Relaxed structures: Im-3m Li(110) on P4/mmm MnIr(110)

8 cells of Li(110) on 5 of MnIr(110), with [001] along [001]; the film is strained by +3.6% and −1.8% in the plane and −1.8% along its normal. The learned potential PET-MAD placed the film on the substrate, for up to three pairs of terminations. DFT then relaxed up to 6 Å on each side of the interface, with the rest of the substrate held and the rest of the film rigid, and the same atoms of each slab alone.

The interface (Ir30Li40Mn30), relaxed in r2SCAN+rVV10:
100
Lattice="3.5982 0 0 0 19.2923 0 0 0 34.56" pbc="T T F"
Ir 1.799 0 6.722
Mn 0 1.929 6.722
Ir 1.799 3.858 6.722
Mn 0 5.788 6.722
Ir 1.799 7.717 6.722
Mn 0 9.646 6.722
Ir 1.799 11.575 6.722
Mn 0 13.505 6.722
Ir 1.799 15.434 6.722
Mn 0 17.363 6.722
Mn 0 0 8.651
Ir 1.799 1.929 8.651
Mn 0 3.858 8.651
Ir 1.799 5.788 8.651
Mn 0 7.717 8.651
Ir 1.799 9.646 8.651
Mn 0 11.575 8.651
Ir 1.799 13.505 8.651
Mn 0 15.434 8.651
Ir 1.799 17.363 8.651
Ir 1.799 0 10.58
Mn 0 1.929 10.58
Ir 1.799 3.858 10.58
Mn 0 5.788 10.58
Ir 1.799 7.717 10.58
Mn 0 9.646 10.58
Ir 1.799 11.575 10.58
Mn 0 13.505 10.58
Ir 1.799 15.434 10.58
Mn 0 17.363 10.58
Mn 0 -0.001 12.515
Ir 1.799 1.928 12.502
Mn 0 3.857 12.515
Ir 1.799 5.786 12.506
Mn 0 7.715 12.517
Ir 1.799 9.643 12.504
Mn 0 11.573 12.512
Ir 1.799 13.504 12.5
Mn 0 15.434 12.512
Ir 1.799 17.363 12.5
Mn 0 1.924 14.44
Mn 3.598 5.786 14.448
Mn 3.598 9.641 14.446
Mn 0 13.503 14.433
Mn 0 17.364 14.44
Ir 1.799 3.854 14.457
Ir 1.799 7.714 14.46
Ir 1.799 11.57 14.451
Ir 1.799 15.437 14.45
Ir 1.799 19.287 14.455
Mn 0 3.863 16.338
Mn 3.598 11.567 16.334
Mn 0 15.433 16.331
Ir 1.799 1.92 16.373
Ir 1.798 5.786 16.39
Mn 3.598 7.714 16.357
Ir 1.798 9.644 16.389
Ir 1.799 13.506 16.359
Ir 1.799 17.362 16.382
Mn 0 19.288 16.358
Li 0 1.92 18.196
Li 3.598 13.522 18.207
Li 0 17.361 18.201
Li 3.596 5.746 18.333
Li 3.596 9.674 18.331
Li 1.798 3.796 18.393
Li 1.797 7.71 18.433
Li 1.798 11.625 18.386
Li 1.797 15.394 18.458
Li 1.799 19.28 18.691
Li 3.585 2.618 20.91
Li 1.788 5.215 20.87
Li 3.588 7.655 20.941
Li 1.79 10.119 20.854
Li 3.589 12.808 20.903
Li 3.578 16.419 20.896
Li 3.586 0.254 23.299
Li 1.787 2.665 23.299
Li 3.586 5.077 23.299
Li 1.787 7.488 23.299
Li 3.586 9.9 23.299
Li 1.787 12.311 23.299
Li 3.586 14.723 23.299
Li 1.787 17.134 23.299
Li 1.786 0.242 25.682
Li 3.586 2.653 25.682
Li 1.786 5.065 25.682
Li 3.586 7.476 25.682
Li 1.786 9.888 25.682
Li 3.586 12.3 25.682
Li 1.786 14.711 25.682
Li 3.586 17.123 25.682
Li 3.582 0.257 28.012
Li 1.783 2.668 28.012
Li 3.582 5.08 28.012
Li 1.783 7.492 28.012
Li 3.582 9.903 28.012
Li 1.783 12.315 28.012
Li 3.582 14.726 28.012
Li 1.783 17.138 28.012

The strained slab of Im-3m Li(110) alone (Li40), relaxed in r2SCAN+rVV10:
40
Lattice="3.5982 0 0 0 19.2923 0 0 0 23.04" pbc="T T F"
Li 3.588 0.24 6.81
Li 1.789 2.652 6.81
Li 3.588 5.064 6.81
Li 1.789 7.475 6.81
Li 3.588 9.886 6.81
Li 1.789 12.298 6.81
Li 3.588 14.71 6.81
Li 1.789 17.121 6.81
Li 1.793 0.227 9.139
Li 3.592 2.639 9.139
Li 1.793 5.05 9.139
Li 3.592 7.462 9.139
Li 1.793 9.873 9.139
Li 3.592 12.285 9.139
Li 1.793 14.696 9.139
Li 3.592 17.108 9.139
Li 3.592 0.236 11.517
Li 1.793 2.647 11.517
Li 3.592 5.059 11.517
Li 1.793 7.47 11.517
Li 3.592 9.882 11.517
Li 1.793 12.293 11.517
Li 3.592 14.705 11.517
Li 1.793 17.116 11.517
Li 1.793 0.224 13.899
Li 3.592 2.636 13.899
Li 1.793 5.047 13.899
Li 3.592 7.459 13.899
Li 1.793 9.87 13.899
Li 3.592 12.282 13.899
Li 1.793 14.693 13.899
Li 3.592 17.105 13.899
Li 3.589 0.239 16.23
Li 1.79 2.651 16.23
Li 3.589 5.062 16.23
Li 1.79 7.474 16.23
Li 3.589 9.885 16.23
Li 1.79 12.297 16.23
Li 3.589 14.708 16.23
Li 1.79 17.12 16.23
